Relaxed point defects in Sr2F2Se (P-3m1)

Each is one defect in a periodic cell, named by the atoms that it adds and removes. Nearby atoms may have rearranged, and its site needn't be the most stable one. Unless it was free, the lattice is the bulk crystal's, which may come from another functional.

One F vacancy (F19Se10Sr20, charge +1), loosely relaxed in r2SCAN:
49
Lattice="6.355 -3.669 7.0537 8.4733 0 -7.0537 4.2366 7.3381 7.0537" pbc="T T T"
F 10.448 1.319 -4.221
F 10.63 -1.243 -2.701
Sr 12.749 -2.446 -1.899
Sr 6.164 1.131 -1.802
Sr 10.771 1.129 -1.811
Se 8.464 0.046 -0.085
Se 10.57 3.655 -0.072
Se 12.761 -0.004 0.011
Se 4.146 -0.027 0.052
Sr 14.865 -1.244 1.747
Sr 8.466 2.466 1.836
Sr 6.351 -1.219 1.858
Sr 10.584 -1.166 1.886
Sr 12.696 2.439 1.874
Sr 4.258 2.465 1.863
Sr 10.594 6.11 1.874
F 8.465 -2.422 2.67
F 6.371 1.235 2.662
F 10.594 1.245 2.683
F 8.464 4.889 2.675
F 12.666 4.895 2.698
F 12.883 -2.347 2.834
F 14.828 1.021 2.837
F 10.556 -1.251 4.34
F 6.361 -1.217 4.332
F 4.29 2.407 4.336
F 8.479 2.45 4.324
F 12.743 2.509 4.341
F 16.952 2.48 4.339
F 6.355 6.105 4.333
F 10.526 6.11 4.349
Sr 6.405 1.22 5.149
Sr 8.441 -2.457 5.15
Sr 10.604 1.239 5.157
Sr 4.249 4.872 5.16
Sr 8.444 4.86 5.175
Sr 12.688 4.928 5.175
Sr 14.84 1.438 5.253
Se 8.508 -0.008 7.031
Se 12.749 -0.002 6.964
Se 10.6 3.679 7.042
Se 4.24 7.296 7.039
Se 6.341 3.624 7.076
Se 14.844 3.76 7.1
Sr 8.496 2.437 8.92
Sr 12.711 2.454 8.914
Sr 6.32 6.072 8.944
F 10.607 1.206 9.737
F 8.479 4.887 9.741

One F vacancy (F19Se10Sr20, charge -1), relaxed in r2SCAN:
49
Lattice="6.355 -3.669 7.0537 8.4733 0 -7.0537 4.2366 7.3381 7.0537" pbc="T T T"
F 10.621 -1.259 -2.704
Sr 12.714 -2.44 -1.865
Sr 6.331 1.212 -1.912
Sr 10.624 1.207 -1.909
Se 4.24 -0.012 0.002
Se 8.473 0.012 0.024
Se 12.716 0.007 0.007
Se 6.359 3.673 0.029
Se 10.584 3.666 0.015
Sr 6.361 -1.217 1.867
Sr 10.596 -1.207 1.875
Sr 14.833 -1.222 1.885
Sr 4.244 2.448 1.87
Sr 12.7 2.447 1.874
Sr 8.473 2.45 1.864
Sr 10.591 6.106 1.872
F 8.453 -2.461 2.714
F 12.608 -2.522 2.669
F 2.217 1.159 2.665
F 6.355 1.214 2.713
F 10.577 1.236 2.709
F 14.842 1.368 2.664
F 8.459 4.896 2.708
F 12.717 4.896 2.701
F 6.366 -1.228 4.348
F 4.291 2.449 4.347
F 8.481 2.448 4.347
F 6.357 6.105 4.349
F 10.547 -1.228 4.352
F 12.693 2.502 4.352
F 16.978 2.494 4.352
F 10.575 6.07 4.352
Sr 14.824 1.263 5.14
Sr 8.473 -2.458 5.187
Sr 6.366 1.219 5.187
Sr 10.627 1.212 5.178
Sr 4.207 4.873 5.178
Sr 8.47 4.886 5.181
Sr 12.715 4.93 5.181
Se 8.485 0.004 7.043
Se 6.354 3.671 7.037
Se 10.598 3.673 7.048
Se 4.24 7.326 7.045
Se 14.821 3.682 7.061
Sr 8.482 2.449 8.926
Sr 12.719 2.449 8.923
Sr 6.354 6.107 8.925
F 10.595 1.247 9.759
F 8.48 4.892 9.758

One Se vacancy (F20Se9Sr20, charge +1, atomic moments summing to 0.2 μB), relaxed in r2SCAN:
49
Lattice="6.355 -3.669 7.0537 8.4733 0 -7.0537 4.2366 7.3381 7.0537" pbc="T T T"
F 10.632 -1.238 -2.696
F 8.492 2.473 -2.687
Sr 12.702 -2.436 -1.901
Sr 6.368 1.219 -1.87
Sr 10.591 1.224 -1.867
Se 4.195 -0.002 -0.009
Se 8.475 -0.001 -0.005
Se 12.751 -0.021 -0.007
Se 6.358 3.668 -0.004
Se 10.62 3.707 0.01
Sr 6.358 -1.228 1.862
Sr 10.604 -1.21 1.856
Sr 14.835 -1.182 1.917
Sr 4.241 2.432 1.851
Sr 8.471 2.442 1.872
Sr 12.708 2.447 1.876
Sr 10.557 6.1 1.923
F 12.795 -2.483 2.68
F 8.494 -2.435 2.678
F 2.043 1.179 2.679
F 6.343 1.192 2.707
F 10.6 1.23 2.701
F 14.853 1.222 2.714
F 8.464 4.917 2.715
F 12.707 4.978 2.682
F 10.607 -1.249 4.332
F 4.217 2.445 4.336
F 8.47 2.438 4.348
F 12.729 2.475 4.344
F 6.365 -1.311 4.366
F 17.03 2.488 4.369
F 10.578 6.101 4.369
F 6.275 6.15 4.368
Sr 8.515 -2.433 5.124
Sr 4.237 4.849 5.132
Sr 6.363 1.22 5.174
Sr 10.6 1.224 5.175
Sr 14.832 1.234 5.197
Sr 8.467 4.878 5.191
Sr 12.714 4.896 5.186
Se 8.451 -0.041 7.037
Se 6.321 3.686 7.055
Se 10.599 3.667 7.051
Se 14.875 3.667 7.055
Sr 8.48 2.443 8.916
Sr 12.703 2.447 8.917
Sr 6.369 6.103 8.95
F 10.58 1.193 9.736
F 8.439 4.905 9.745

One Sr vacancy (F20Se10Sr19, charge -2), loosely relaxed in r2SCAN:
49
Lattice="6.355 -3.669 7.0537 8.4733 0 -7.0537 4.2366 7.3381 7.0537" pbc="T T T"
F 10.523 -1.338 -2.701
F 8.457 2.443 -2.567
Sr 6.385 1.25 -1.927
Sr 10.553 1.223 -1.917
Sr 12.725 -2.443 -1.84
Se 4.263 -0.002 -0.058
Se 0.017 0.001 -0.011
Se 8.444 -0.042 -0.008
Se 12.664 0.014 -0.038
Se 10.591 3.674 -0.015
Sr 8.467 2.438 1.849
Sr 12.711 2.415 1.846
Sr 10.621 6.127 1.843
Sr 6.336 -1.211 1.879
Sr 10.607 -1.223 1.857
Sr 4.211 2.458 1.867
F 8.453 -2.436 2.717
F 6.364 1.217 2.714
F 10.551 1.231 2.684
F 8.468 4.881 2.675
F 12.701 4.858 2.669
F 12.224 -2.735 2.819
F 2.615 0.925 2.824
F 14.816 1.767 2.817
F 6.359 -1.22 4.343
F 8.481 2.476 4.319
F 10.64 6.006 4.347
F 6.402 6.119 4.325
F 10.563 -1.139 4.357
F 12.598 2.433 4.359
F 17.027 2.433 4.363
F 4.29 2.544 4.354
Sr 14.827 1.174 5.125
Sr 12.708 4.846 5.149
Sr 8.493 4.898 5.148
Sr 8.458 -2.406 5.226
Sr 6.325 1.197 5.22
Sr 10.554 1.224 5.186
Sr 4.262 4.919 5.18
Se 14.805 3.628 7.008
Se 6.38 3.677 7.011
Se 8.46 0.009 7.065
Se 12.707 0.015 7.062
Se 10.597 3.686 7.063
Sr 8.464 2.433 8.927
Sr 12.718 2.461 8.923
Sr 6.346 6.11 8.916
F 10.621 1.258 9.745
F 8.488 4.904 9.768

One Sr vacancy (F20Se10Sr19, charge -1, atomic moments summing to 0.6 μB), loosely relaxed in r2SCAN:
49
Lattice="6.355 -3.669 7.0537 8.4733 0 -7.0537 4.2366 7.3381 7.0537" pbc="T T T"
F 10.544 -1.33 -2.686
F 8.468 2.445 -2.551
Sr 12.717 -2.433 -1.854
Sr 6.395 1.24 -1.919
Sr 10.554 1.234 -1.917
Se 4.26 0.004 -0.055
Se 8.461 -0.043 -0.002
Se 12.729 0.016 -0.009
Se 10.613 3.697 -0.017
Sr 8.47 2.441 1.836
Sr 12.718 2.443 1.849
Sr 6.338 -1.218 1.865
Sr 10.603 -1.232 1.862
Sr 4.233 2.424 1.889
Sr 10.6 6.127 1.876
F 8.451 -2.449 2.685
F 6.365 1.219 2.695
F 10.556 1.234 2.664
F 8.458 4.869 2.678
F 12.71 4.877 2.669
F 12.205 -2.737 2.837
F 2.612 0.927 2.827
F 14.822 1.784 2.825
F 6.377 -1.212 4.341
F 8.472 2.44 4.321
F 6.385 6.118 4.317
F 10.522 -1.131 4.365
F 12.588 2.434 4.352
F 4.295 2.546 4.36
F 17.05 2.464 4.383
F 10.637 5.994 4.36
Sr 10.565 1.233 5.139
Sr 14.826 1.177 5.127
Sr 8.487 -2.453 5.161
Sr 6.311 1.234 5.174
Sr 12.715 4.848 5.15
Sr 4.273 4.919 5.168
Sr 8.492 4.896 5.152
Se 12.655 0.006 7.049
Se 14.812 3.63 7.009
Se 6.382 3.675 7.003
Se 6.395 -3.605 7.08
Se 8.373 -0.052 7.11
Se 10.57 3.644 7.052
Sr 12.714 2.448 8.909
Sr 6.365 6.101 8.93
Sr 8.455 2.467 8.961
F 10.604 1.241 9.734
F 8.495 4.909 9.769

One interstitial F atom (F21Se10Sr20, charge +1), loosely relaxed in r2SCAN:
51
Lattice="6.355 -3.669 7.0537 8.4733 0 -7.0537 4.2366 7.3381 7.0537" pbc="T T T"
F 8.593 2.384 -2.809
F 10.615 -1.273 -2.731
Sr 6.385 1.149 -1.986
Sr 12.772 -2.43 -1.928
Sr 10.594 1.171 -1.887
Se 4.302 -0.078 -0.079
Se 12.745 -0.007 -0.052
Se 8.451 0.016 -0.024
Se 10.559 3.661 -0.049
Se 6.125 3.81 0.396
Sr 14.841 -1.259 1.815
Sr 10.651 -1.186 1.829
Sr 12.701 2.437 1.832
Sr 10.653 6.087 1.815
Sr 6.388 -1.239 1.854
Sr 4.141 2.137 1.924
Sr 8.516 2.425 1.925
F 5.392 4.23 2.388
F 12.716 -2.487 2.635
F 14.825 1.266 2.615
F 8.55 -2.338 2.692
F 2.083 1.083 2.679
F 6.373 1.168 2.697
F 10.613 1.221 2.685
F 8.546 4.905 2.686
F 12.731 4.864 2.651
F 6.401 -1.237 4.334
F 10.622 -1.245 4.331
F 4.189 2.408 4.339
F 12.738 2.473 4.32
F 10.641 6.078 4.311
F 6.373 6.183 4.332
F 8.546 2.403 4.369
Sr 14.939 1.228 5.031
Sr 4.323 4.835 5.117
Sr 8.526 4.852 5.149
Sr 12.75 4.878 5.141
Sr 8.512 -2.425 5.185
Sr 6.397 1.187 5.16
Sr 10.658 1.197 5.154
F 12.933 -0.101 5.498
Se 14.916 3.654 6.938
Se 6.347 3.649 6.973
Se 4.252 7.297 6.986
Se 8.556 -0.001 7.103
Se 10.67 3.633 7.094
Sr 8.379 2.509 8.783
Sr 6.345 6.059 8.889
Sr 12.947 2.686 8.971
F 8.467 4.872 9.716
F 8.676 2.27 11.188

One interstitial F atom (F21Se10Sr20, charge -1), relaxed in r2SCAN:
51
Lattice="6.355 -3.669 7.0537 8.4733 0 -7.0537 4.2366 7.3381 7.0537" pbc="T T T"
F 8.469 -0.005 -3.701
F 10.705 -1.291 -2.679
F 8.481 2.576 -2.673
Sr 6.439 1.165 -1.965
Sr 12.737 -2.463 -1.899
Sr 10.509 1.174 -1.95
Se 4.23 0.001 -0.02
Se 8.453 0.001 0.014
Se 12.718 -0.022 -0.032
Se 10.609 3.667 -0.02
Sr 10.553 -1.204 1.847
Sr 4.285 2.463 1.838
Sr 14.827 -1.385 1.941
Sr 6.323 -1.224 1.854
Sr 12.717 2.379 1.854
Sr 8.485 2.474 1.861
Sr 10.733 6.186 1.929
F 8.456 -2.452 2.678
F 12.561 -2.361 2.654
F 6.364 1.23 2.697
F 10.571 1.225 2.692
F 14.84 1.237 2.688
F 2.271 1.312 2.66
F 12.71 4.711 2.658
F 8.448 4.876 2.688
F 6.376 -1.211 4.325
F 10.57 -1.206 4.332
F 8.473 2.434 4.343
F 12.706 2.414 4.342
F 16.967 2.432 4.316
F 4.277 2.456 4.331
F 6.36 6.108 4.311
F 10.474 6.04 4.372
Sr 4.239 4.861 5.144
Sr 12.716 4.993 5.094
Sr 8.503 -2.442 5.15
Sr 6.345 1.219 5.179
Sr 10.601 1.217 5.168
Sr 14.837 1.262 5.168
Sr 8.439 4.879 5.174
Se 8.45 -0.013 7.043
Se 12.727 -0.005 7.005
Se 10.614 3.677 7.02
Se 14.838 3.671 7.04
Se 6.339 3.674 7.062
Sr 8.463 2.446 8.897
Sr 12.735 2.446 8.889
Sr 6.223 6.195 8.99
F 10.607 1.232 9.72
F 8.491 4.877 9.738
Se 10.607 3.663 13.987

One interstitial Se atom (F20Se11Sr20, charge -2), loosely relaxed in r2SCAN:
51
Lattice="6.355 -3.669 7.0537 8.4733 0 -7.0537 4.2366 7.3381 7.0537" pbc="T T T"
Se 10.592 0.454 -3.999
F 10.607 3.757 -3.264
F 8.212 2.623 -2.634
Sr 12.622 -2.412 -2.089
Sr 6.35 1.235 -1.887
Sr 10.595 1.742 -1.585
Se 4.232 -0.067 -0.134
Se 8.517 0.006 -0.075
Se 12.674 0.009 -0.047
Se 10.558 3.935 0.197
Sr 6.352 -1.247 1.732
Sr 10.583 -1.184 1.817
Sr 8.446 2.478 1.832
Sr 4.2 2.421 1.917
Sr 12.706 2.45 1.866
Sr 10.64 6.305 1.872
Sr 14.884 -1.207 1.961
F 8.47 -2.44 2.635
F 6.391 1.156 2.58
F 14.735 1.265 2.563
F 12.528 4.853 2.569
F 12.685 -2.344 2.688
F 10.569 1.224 2.651
F 8.446 4.92 2.675
F 14.81 4.171 3.715
F 6.355 -1.296 4.215
F 10.57 -1.235 4.292
F 8.489 2.371 4.268
F 12.637 2.352 4.312
F 4.527 2.513 4.328
F 17.07 2.625 4.317
F 6.353 6.082 4.275
F 10.611 6.137 4.315
Sr 6.354 1.055 5.046
Sr 14.96 1.355 5.004
Sr 4.138 4.859 5.022
Sr 12.784 4.854 5.004
Sr 8.448 -2.517 5.124
Sr 10.59 1.171 5.147
Sr 8.477 4.84 5.103
Se 6.376 3.391 6.812
Se 10.624 3.646 6.921
Se 8.477 -0.088 6.979
Se 12.711 0.01 7.035
Se 14.824 3.733 7.048
Sr 6.334 5.55 8.616
Sr 12.736 2.46 8.843
Sr 8.486 2.294 8.948
F 8.651 4.782 9.512
F 10.698 1.297 9.618
Se 10.554 3.666 13.962

One interstitial Se atom (F20Se11Sr20, charge -1, atomic moments summing to 0.6 μB), loosely relaxed in r2SCAN:
51
Lattice="6.355 -3.669 7.0537 8.4733 0 -7.0537 4.2366 7.3381 7.0537" pbc="T T T"
Se 10.038 0.637 -4.423
F 10.569 3.789 -3.324
F 8.123 2.71 -2.706
Sr 12.783 -2.466 -1.919
Sr 6.344 1.222 -1.923
Sr 10.51 1.716 -1.846
Se 12.567 0.049 -0.186
Se 4.266 -0.101 -0.075
Se 8.524 0.014 -0.138
Se 0.125 -0.032 0.036
Se 10.562 3.862 0.108
Sr 6.427 -1.274 1.752
Sr 10.552 -1.214 1.798
Sr 4.188 2.397 1.813
Sr 8.451 2.448 1.81
Sr 12.61 2.459 1.816
Sr 14.615 -0.897 1.868
Sr 10.672 6.227 1.921
F 8.497 -2.461 2.638
F 12.638 -2.345 2.642
F 6.398 1.135 2.575
F 10.571 1.194 2.638
F 14.727 1.463 2.594
F 12.595 4.777 2.602
F 8.477 4.87 2.687
F 14.919 4.691 4.005
F 6.414 -1.314 4.273
F 10.565 -1.247 4.298
F 4.37 2.348 4.259
F 8.498 2.367 4.259
F 12.661 2.386 4.301
F 6.352 6.082 4.301
F 10.6 6.101 4.339
Sr 6.372 1.081 5.026
Sr 4.185 4.767 5.025
Sr 8.521 -2.521 5.125
Sr 10.604 1.17 5.135
Sr 14.938 1.343 5.062
Sr 8.488 4.808 5.12
Sr 12.756 4.827 5.08
Se 6.35 3.401 6.83
Se 8.437 -0.07 6.955
Se 12.714 -0.012 7.017
Se 10.623 3.612 6.979
Se 14.883 3.677 7.088
Sr 6.552 5.453 8.788
Sr 12.773 2.418 8.865
Sr 8.579 2.238 8.978
F 10.75 1.2 9.639
F 8.75 4.74 9.628
F 8.69 2.614 11.439

One interstitial Sr atom (F20Se10Sr21, charge +2), loosely relaxed in r2SCAN:
51
Lattice="6.355 -3.669 7.0537 8.4733 0 -7.0537 4.2366 7.3381 7.0537" pbc="T T T"
Se 8.471 -0.002 -6.86
Sr 8.477 -0.003 -3.529
F 10.531 -1.178 -2.798
F 8.479 2.361 -2.793
Sr 12.739 -2.464 -1.845
Sr 10.831 1.339 -1.772
Sr 6.138 1.392 -1.747
Se 8.477 -0.011 -0.201
Se 4.241 0.002 -0.008
Se 12.727 -0.005 0.005
Se 10.599 3.682 0.006
Sr 14.878 -0.973 1.742
Sr 10.56 -1.203 1.839
Sr 8.444 2.405 1.833
Sr 10.358 5.997 1.77
Sr 6.396 -1.224 1.858
Sr 4.261 2.463 1.883
Sr 12.703 2.465 1.879
F 10.562 1.212 2.645
F 8.469 -2.414 2.682
F 6.381 1.184 2.652
F 14.84 1.288 2.711
F 8.391 4.86 2.703
F 12.776 -2.505 2.796
F 2.046 1.19 2.784
F 12.714 4.971 2.784
F 10.523 -1.195 4.32
F 8.482 2.442 4.312
F 12.703 2.377 4.335
F 4.322 2.474 4.346
F 10.674 6.133 4.268
F 6.362 -1.26 4.367
F 16.979 2.456 4.409
F 6.327 6.153 4.395
Sr 6.416 1.204 5.127
Sr 10.56 1.231 5.139
Sr 8.436 -2.447 5.192
Sr 14.838 1.198 5.168
Sr 4.27 4.928 5.217
Sr 8.451 4.869 5.166
Sr 12.664 4.636 5.306
Se 8.533 0.01 7.033
Se 6.365 3.588 7.034
Se 14.811 3.669 7.045
Se 12.701 0.074 7.07
Se 10.533 3.654 7.061
Sr 6.578 5.943 8.795
Sr 8.51 2.431 8.966
Sr 12.652 2.457 8.972
F 10.588 1.223 9.792
F 8.547 4.859 9.782

F in place of one Se atom (F21Se9Sr20, charge +1), relaxed in r2SCAN:
50
Lattice="6.355 -3.669 7.0537 8.4733 0 -7.0537 4.2366 7.3381 7.0537" pbc="T T T"
F 10.684 -1.259 -2.644
F 8.493 2.493 -2.647
Sr 6.354 1.215 -1.856
Sr 10.611 1.224 -1.853
Sr 12.828 -2.499 -1.849
Se 4.164 0.003 0.022
Se 8.491 0.002 0.007
Se 12.75 -0.045 0.035
Se 6.351 3.669 0.012
Se 10.641 3.726 0.029
Sr 6.366 -1.21 1.869
Sr 10.587 -1.215 1.88
Sr 8.471 2.442 1.889
Sr 12.7 2.444 1.88
Sr 4.243 2.457 1.87
Sr 14.834 -1.116 1.98
Sr 10.505 6.052 1.987
F 12.885 -2.544 2.669
F 8.467 -2.444 2.705
F 1.949 1.119 2.675
F 6.344 1.238 2.7
F 10.597 1.229 2.714
F 14.823 1.23 2.725
F 8.479 4.881 2.735
F 12.722 5.098 2.68
F 10.63 -1.263 4.334
F 6.363 -1.191 4.35
F 4.197 2.431 4.337
F 12.729 2.506 4.343
F 8.463 2.43 4.373
F 16.933 2.437 4.35
F 6.374 6.095 4.351
F 10.561 6.092 4.412
Sr 8.395 -2.501 5.161
Sr 6.341 1.241 5.179
Sr 10.581 1.205 5.19
Sr 14.83 1.247 5.218
Sr 8.462 4.869 5.222
Sr 12.741 4.903 5.203
Sr 4.236 4.991 5.167
Se 8.424 -0.066 7.061
Se 6.303 3.717 7.082
Se 10.606 3.671 7.058
Se 14.913 3.68 7.093
Sr 8.481 2.437 8.918
Sr 12.708 2.448 8.927
Sr 6.463 6.057 9.038
F 10.583 1.229 9.762
F 8.497 4.875 9.785
F 10.61 3.664 13.119

F in place of one Sr atom (F21Se10Sr19, charge +1, atomic moments summing to 1.2 μB), loosely relaxed in r2SCAN:
50
Lattice="6.355 -3.669 7.0537 8.4733 0 -7.0537 4.2366 7.3381 7.0537" pbc="T T T"
F 10.493 -1.334 -2.626
F 8.328 2.432 -2.408
Sr 12.586 -2.521 -1.87
Sr 6.268 1.197 -1.944
Sr 10.424 1.178 -1.776
Se 8.313 -0.084 0.014
Se 10.509 3.656 0.021
Se 12.776 -0.212 0.121
Se 4.159 0.102 0.071
Se 14.72 -3.45 0.162
Sr 10.473 -1.323 1.849
Sr 12.773 2.435 1.779
Sr 6.258 -1.292 1.921
Sr 8.411 2.405 1.873
Sr 10.491 6.071 1.907
F 10.544 1.253 2.41
Sr 4.325 2.177 2.372
F 14.866 1.582 2.717
F 8.321 4.824 2.725
F 12.655 4.862 2.666
F 8.346 -2.445 2.768
F 6.428 1.132 2.837
F 11.997 -2.848 2.878
F 2.442 0.944 2.965
F 12.729 2.455 4.247
F 6.184 -1.284 4.349
F 10.492 -1.009 4.292
F 8.476 2.447 4.329
F 16.983 2.411 4.41
F 10.561 5.956 4.408
F 6.318 6.217 4.489
Sr 10.644 1.453 4.738
F 4.224 2.425 4.706
Sr 14.829 1.176 5.063
Sr 12.681 4.849 5.158
Sr 8.415 4.95 5.197
Sr 8.364 -2.287 5.26
Sr 6.333 1.145 5.314
Sr 4.22 4.94 5.331
F 7.847 -0.215 6.387
Se 14.692 3.526 7.02
Se 12.442 0.025 7.143
Se 10.079 0.12 7.127
Se 10.53 3.576 7.062
Se 6.419 3.665 7.064
Sr 8.474 2.418 9.016
Sr 6.264 6.119 8.997
Sr 12.663 2.5 9.088
F 8.398 4.815 9.751
F 10.639 1.184 9.964

F in place of one Sr atom (F21Se10Sr19, charge -1), loosely relaxed in r2SCAN:
50
Lattice="6.355 -3.669 7.0537 8.4733 0 -7.0537 4.2366 7.3381 7.0537" pbc="T T T"
F 10.529 -1.381 -2.704
F 8.511 2.357 -2.593
Sr 12.688 -2.495 -1.86
Sr 6.542 1.11 -1.872
Sr 10.623 1.182 -1.946
Se 4.248 0.048 -0.127
Se 8.49 -0.091 -0.005
Se 12.748 -0.035 -0.039
Se 10.583 3.629 -0.008
Se 12.679 7.284 0.046
Sr 10.586 -1.245 1.719
Sr 8.477 2.401 1.836
Sr 12.727 2.4 1.814
Sr 6.323 -1.231 1.869
Sr 4.242 2.419 1.9
Sr 10.571 6.102 1.865
F 12.696 4.834 2.645
F 8.449 4.856 2.645
F 8.471 -2.493 2.696
F 10.593 1.084 2.721
F 6.374 1.201 2.66
F 2.758 0.79 2.829
F 14.814 1.919 2.862
F 11.813 -2.745 3.081
F 6.257 -1.322 4.322
F 12.574 2.44 4.327
F 8.506 2.535 4.3
F 10.695 5.99 4.338
F 6.359 6.055 4.31
F 17.078 2.402 4.375
F 4.344 2.477 4.361
F 8.826 -0.256 4.815
Sr 6.362 1.136 5.126
Sr 14.859 1.104 5.087
Sr 12.739 4.802 5.12
Sr 8.487 4.915 5.129
Sr 8.283 -2.63 5.166
Sr 10.574 1.391 5.174
Sr 4.256 4.837 5.186
Se 12.645 -0.055 6.948
Se 8.467 -0.145 7.014
Se 6.428 3.595 6.966
Se 14.803 3.566 6.983
Se 10.581 3.694 7.076
Sr 12.727 2.415 8.885
Sr 6.35 6.038 8.896
F 8.295 -0.078 8.969
Sr 8.488 2.434 8.981
F 10.694 1.228 9.723
F 8.477 4.857 9.733

F in place of one Sr atom (F21Se10Sr19, charge -3), loosely relaxed in r2SCAN:
50
Lattice="6.355 -3.669 7.0537 8.4733 0 -7.0537 4.2366 7.3381 7.0537" pbc="T T T"
F 10.591 -1.343 -2.741
F 8.635 2.339 -2.6
Sr 6.398 1.467 -2.077
Sr 12.745 -2.498 -1.895
Sr 10.651 1.169 -1.935
Se 4.329 0.017 -0.132
Se 8.456 -0.012 -0.062
Se 12.718 -0.007 -0.123
Se 10.602 3.633 -0.062
Se 6.341 3.69 0.056
Sr 6.369 -1.216 1.808
Sr 4.221 2.437 1.829
Sr 8.46 2.443 1.805
Sr 10.633 6.053 1.782
Sr 10.7 -1.183 1.861
Sr 12.72 2.282 1.885
F 10.459 1.267 2.582
F 8.46 4.868 2.625
F 12.774 4.88 2.602
F 8.426 -2.463 2.659
F 6.374 1.191 2.674
F 12.105 -2.882 2.803
F 2.673 0.877 2.786
F 14.895 1.906 2.8
F 12.644 0.051 3.736
F 10.651 5.846 4.242
F 6.373 -1.244 4.289
F 10.362 -1.215 4.316
F 4.333 2.505 4.321
F 8.49 2.464 4.276
F 12.563 2.631 4.331
F 6.407 6.103 4.29
Sr 14.679 1.062 4.995
Sr 10.691 1.154 5.05
Sr 4.277 4.884 5.149
Sr 8.528 4.881 5.1
Sr 12.741 4.905 5.11
Sr 8.439 -2.446 5.19
Sr 6.392 1.175 5.178
Se 14.826 3.595 6.934
Se 8.527 0.007 7.005
Se 6.41 3.633 6.958
Se 10.623 3.672 7.016
Se 4.267 7.315 7.037
Sr 8.533 2.431 8.865
Sr 12.75 2.485 8.885
Sr 6.382 6.073 8.859
F 10.659 1.221 9.709
F 8.52 4.91 9.699
F 8.685 2.477 11.334

F in place of one Sr atom (F21Se10Sr19, charge -2, atomic moments summing to 0.6 μB), loosely relaxed in r2SCAN:
50
Lattice="6.355 -3.669 7.0537 8.4733 0 -7.0537 4.2366 7.3381 7.0537" pbc="T T T"
F 10.608 -1.339 -2.734
F 8.638 2.339 -2.596
Sr 6.405 1.458 -2.071
Sr 12.741 -2.487 -1.914
Sr 10.645 1.178 -1.938
Se 4.316 0.019 -0.138
Se 8.474 -0.028 -0.057
Se 12.806 -0.029 -0.07
Se 10.615 3.664 -0.08
Sr 6.374 -1.225 1.796
Sr 8.465 2.444 1.791
Sr 10.617 6.057 1.812
Sr 10.697 -1.182 1.873
Sr 12.723 2.329 1.875
Sr 4.248 2.399 1.857
F 8.428 -2.479 2.633
F 6.381 1.19 2.649
F 10.478 1.279 2.555
F 8.458 4.855 2.632
F 12.774 4.898 2.596
F 12.078 -2.882 2.819
F 2.652 0.888 2.784
F 14.889 1.926 2.809
F 12.642 0.03 3.75
F 6.393 -1.236 4.285
F 10.328 -1.187 4.328
F 8.496 2.423 4.277
F 4.339 2.506 4.323
F 12.559 2.631 4.32
F 10.652 5.858 4.266
F 6.397 6.095 4.288
Sr 14.66 1.053 4.991
Sr 10.714 1.164 5.001
Sr 8.459 -2.495 5.128
Sr 6.377 1.214 5.122
Sr 4.287 4.886 5.143
Sr 8.535 4.876 5.105
Sr 12.75 4.904 5.102
Se 14.832 3.596 6.933
Se 6.407 3.637 6.958
Se 10.61 3.616 7.004
Se 6.404 -3.631 7.052
Se 8.429 -0.044 7.068
Se 12.654 0.017 7.109
Sr 8.522 2.472 8.911
Sr 12.748 2.468 8.883
Sr 6.393 6.072 8.867
F 10.637 1.208 9.704
F 8.531 4.913 9.698
F 8.697 2.493 11.36

Se in place of one F atom (F19Se11Sr20, charge -1), loosely relaxed in r2SCAN:
50
Lattice="6.355 -3.669 7.0537 8.4733 0 -7.0537 4.2366 7.3381 7.0537" pbc="T T T"
Se 8.389 2.476 -2.968
F 10.623 -1.32 -2.667
Sr 12.715 -2.462 -1.878
Sr 10.703 1.147 -1.88
Sr 6.172 1.121 -1.827
Se 4.16 -0.066 0.012
Se 8.461 -0.025 0.046
Se 12.74 0.014 0.01
Se 6.34 3.687 0.049
Se 10.633 3.689 0.014
Sr 14.967 -1.279 1.377
Sr 8.49 2.447 1.817
Sr 6.352 -1.223 1.873
Sr 10.555 -1.195 1.923
Sr 4.285 2.433 1.881
Sr 12.705 2.494 1.903
Sr 10.554 6.072 1.907
F 8.43 -2.454 2.712
F 2.536 0.965 2.719
F 6.372 1.199 2.691
F 10.607 1.248 2.692
F 8.449 4.869 2.694
F 12.712 4.915 2.708
F 14.856 1.944 2.816
F 12.039 -2.831 2.863
F 8.494 2.432 4.315
F 6.362 6.109 4.335
F 6.373 -1.23 4.376
F 10.457 -1.144 4.404
F 4.351 2.446 4.361
F 12.622 2.546 4.393
F 17.087 2.515 4.387
F 10.581 5.959 4.393
Sr 6.409 1.237 5.149
Sr 8.481 -2.48 5.151
Sr 10.658 1.248 5.161
Sr 14.839 1.429 5.208
Sr 4.24 4.831 5.158
Sr 8.474 4.852 5.168
Sr 12.703 4.936 5.196
Se 8.58 0.051 6.998
Se 6.361 3.648 7.011
Se 4.239 7.217 7.008
Se 10.595 3.685 7.062
Se 14.827 3.743 7.072
Sr 8.522 2.482 8.945
Sr 12.717 2.45 8.919
Sr 6.359 6.045 8.961
F 10.603 1.213 9.754
F 8.499 4.899 9.767
